Relaxed surfaces of AgHgInCdS4 (I-4)

Miller indices refer to the conventional cell with roughly a = 5.8 Å, c = 11.6 Å. A slab's termination, or an adsorbate's site, needn't be the most stable one. Unless it was free, the lattice is the bulk crystal's, which may come from another functional.

A (101) slab (6 Ag, 6 Cd, 6 Hg, 6 In and 24 S atoms), relaxed in r2SCAN+rVV10 with the first 22 atoms held:
48
Lattice="5.8678 0 0 0 12.9213 0 0 0 30.0836" pbc="T T F"
S 4.419 5.732 11.723
S 1.485 12.192 11.723
Ag 2.934 3.796 12.428
Ag 0 10.257 12.428
S 4.441 1.87 13.113
S 1.507 8.331 13.113
Hg 0 6.36 13.735
Hg 2.934 12.821 13.735
S 1.449 4.363 14.408
S 4.382 10.824 14.408
In 0 2.464 15.042
In 2.934 8.924 15.042
S 1.427 0.554 15.694
S 4.361 7.015 15.694
Cd 2.934 5.028 16.349
Cd 0 11.488 16.349
S 4.419 3.067 16.951
S 1.485 9.528 16.951
Ag 2.934 1.131 17.656
Ag 0 7.592 17.656
S 1.507 5.666 18.341
S 4.441 12.127 18.341
S 4.666 4.495 7.695
S 1.686 10.84 7.765
Ag 0.004 12.41 8.247
Hg 2.968 3.577 8.978
S 1.55 6.993 9.056
Hg 0.347 9.174 9.074
S 4.134 0.782 9.162
In 5.791 5.263 9.705
In 2.919 11.649 9.752
S 4.273 9.682 10.522
S 1.247 3.272 10.577
Cd 5.767 1.124 11.061
Cd 2.875 7.611 11.105
Hg 5.746 3.863 18.995
Hg 2.927 10.204 18.971
S 4.225 8.072 19.546
S 1.359 1.706 19.579
In 5.852 12.694 20.311
In 2.838 6.131 20.416
S 1.194 10.6 20.876
Cd 3.278 2.201 21.053
S 4.448 4.372 21.072
Cd 0.184 8.188 21.145
Ag 2.949 11.827 21.849
S 4.607 0.5 22.31
S 1.634 6.786 22.382

A (100) slab (4 Ag, 4 Cd, 4 Hg, 4 In and 16 S atoms), relaxed in r2SCAN+rVV10:
32
Lattice="5.8678 0 0 0 11.5121 0 0 0 26.0987" pbc="T T F"
S 4.409 1.345 6.96
S 1.78 9.754 7.081
In 2.907 0.027 8.269
Hg 0.045 9.721 8.603
Cd 5.55 2.295 8.807
Ag 2.878 5.7 9.769
S 1.657 1.43 9.999
S 1.147 7.248 10.09
S 4.183 10.24 10.131
S 4.624 4.194 10.213
Ag 0.075 0.072 11.414
Cd 2.9 8.483 11.445
Hg 2.916 2.884 11.712
In 0.053 5.735 11.693
S 1.497 10.071 12.932
S 4.343 7.109 13.022
S 4.458 1.353 13.077
S 1.437 4.315 13.167
Hg 0.018 8.64 14.387
In 2.881 11.491 14.406
Cd 0.034 2.727 14.653
Ag 2.859 5.828 14.685
S 4.178 9.95 15.885
S 1.787 1.492 16.009
S 4.619 4.483 15.967
S 1.277 7.186 16.1
Ag 0.056 11.456 16.329
Cd 3.251 8.051 17.292
Hg 2.889 3.965 17.495
In 0.026 5.783 17.829
S 1.154 3.998 19.018
S 4.393 7.101 19.139

A (101) slab (3 Ag, 3 Cd, 3 Hg, 3 In and 12 S atoms), relaxed in r2SCAN+rVV10 with the first 10 atoms held:
24
Lattice="5.8678 0 0 -2.9339 6.4606 0 0 0 29.3981" pbc="T T F"
Ag 2.934 3.796 11.742
S 4.441 1.87 12.428
Hg 0 6.36 13.049
S 1.449 4.363 13.723
In 0 2.464 14.356
S 1.427 0.554 15.009
Cd 2.934 5.028 15.663
S 4.419 3.067 16.266
Ag 2.934 1.131 16.97
S 1.507 5.666 17.656
S -1.71 4.867 7.378
Hg 3.58 2.728 8.206
S 4.443 0.503 8.462
In -0.038 5.152 9.105
S 1.386 3.237 9.809
Cd 0.049 1.197 10.378
S -1.443 5.73 11.138
Hg 0.118 3.63 18.085
S 1.426 1.602 19.025
In 2.942 6.102 19.611
S -1.547 4.121 20.193
Cd 3.309 1.862 20.562
Ag 0.179 5.255 21.295
S 4.818 0.337 21.774

A (110) slab (3 Ag, 3 Cd, 3 Hg, 3 In and 12 S atoms), relaxed in r2SCAN+rVV10 with the first 8 atoms held:
24
Lattice="7.0956 0 0 -2.2432 6.7317 0 0 0 24.8292" pbc="T T F"
S 4.755 4.194 11.349
Ag 0 0 11.364
S 2.377 0.895 11.379
In 2.426 3.366 11.364
Cd 3.548 0 13.439
Hg -1.122 3.366 13.439
S 1.296 4.199 13.398
S 5.947 0.809 13.48
S 2.356 0.823 7.017
S 4.9 4.215 7.072
In -1.935 6.504 7.711
Ag 2.781 3.156 7.758
Hg 3.435 0.064 9.158
Cd 5.922 3.371 9.22
S 5.895 0.839 9.282
S 1.222 4.22 9.385
S 2.298 0.931 15.455
S 4.731 4.234 15.511
In 4.848 6.709 15.533
Ag 2.205 3.531 15.732
Hg 1.403 6.304 17.035
Cd -0.747 3.185 17.113
S 5.921 0.762 17.535
S 1.32 4.116 18.014

A (102) slab (5 Ag, 5 Cd, 5 Hg, 5 In and 20 S atoms), relaxed in r2SCAN+rVV10 with the first 8 atoms held:
40
Lattice="5.8678 0 0 0 16.4394 0 0 0 22.7081" pbc="T T F"
S 1.485 14.31 11.309
S 1.427 2.013 11.373
In 0 4.031 11.362
S 1.449 6.033 11.365
Hg 0 8.141 11.362
S 1.507 10.207 11.399
Ag 0 12.251 11.362
Cd 0 16.36 11.362
S 1.612 2.094 6.943
S 1.429 6.181 6.903
S 1.401 10.194 7.228
S 1.652 14.325 7.165
Ag 0.5 0.05 7.723
Cd 0.372 4.05 7.692
In 0.333 8.098 7.779
Hg 0.316 12.447 7.903
Hg 2.8 1.969 9.096
Ag 2.667 5.984 9.1
S 4.311 8.049 9.294
Cd 2.913 10.174 9.267
In 2.92 14.424 9.257
S 4.41 16.375 9.294
S 4.398 4.081 9.363
S 4.249 12.298 9.399
S 4.345 3.931 13.333
S 4.287 12.19 13.344
S 4.35 0.021 13.417
Cd 2.905 6.073 13.53
S 4.405 8.14 13.456
In 2.905 10.097 13.485
Hg 2.931 14.321 13.466
Ag 2.602 2.003 13.647
Hg 0.326 4.23 14.949
Cd 0.351 12.24 14.871
In 0.351 0.062 14.969
Ag 0.551 8.05 14.99
S 1.605 10.256 15.532
S 1.427 14.395 15.551
S 1.71 6.028 15.72
S 1.383 2 15.838

A (110) slab (6 Ag, 6 Cd, 6 Hg, 6 In and 24 S atoms), relaxed in r2SCAN+rVV10 with the first 24 atoms held:
48
Lattice="8.2983 0 0 0 11.5121 0 0 0 26.8777" pbc="T T F"
S 2.033 4.351 11.349
S 6.183 10.108 11.349
Ag 0 0 11.364
In 4.149 0 11.364
S 6.265 4.351 11.379
In 0 5.756 11.364
Ag 4.149 5.756 11.364
S 2.116 10.108 11.379
S 4.164 1.405 13.398
Hg 2.075 2.878 13.439
Cd 6.224 2.878 13.439
S 0.015 7.161 13.398
Cd 2.075 8.634 13.439
Hg 6.224 8.634 13.439
S 8.283 1.405 13.48
S 4.134 7.161 13.48
In 0 0 15.513
Ag 4.149 0 15.513
S 2.116 4.351 15.529
S 6.183 4.351 15.498
Ag 0 5.756 15.513
In 4.149 5.756 15.513
S 2.033 10.108 15.498
S 6.265 10.108 15.529
S 2.136 9.778 7.127
S 6.246 9.788 7.186
In 0.053 10.647 7.762
Ag 4.165 10.875 7.853
S 0.141 1.368 8.906
S 4.216 6.785 9.115
S 4.274 1.401 9.282
Hg 2.255 8.198 9.25
Cd 6.056 8.387 9.342
S 8.26 7.09 9.351
Cd 2.137 2.539 9.739
Hg 6.51 2.487 9.855
Hg 1.789 8.243 17.022
Cd 6.162 8.295 17.139
S 0.038 1.334 17.527
Cd 2.242 2.631 17.535
Hg 6.044 2.442 17.627
S 4.025 7.157 17.596
S 4.082 1.029 17.763
S 8.158 7.124 17.972
Ag 4.134 5.119 19.025
In 8.245 4.891 19.115
S 2.052 4.032 19.691
S 6.162 4.022 19.751
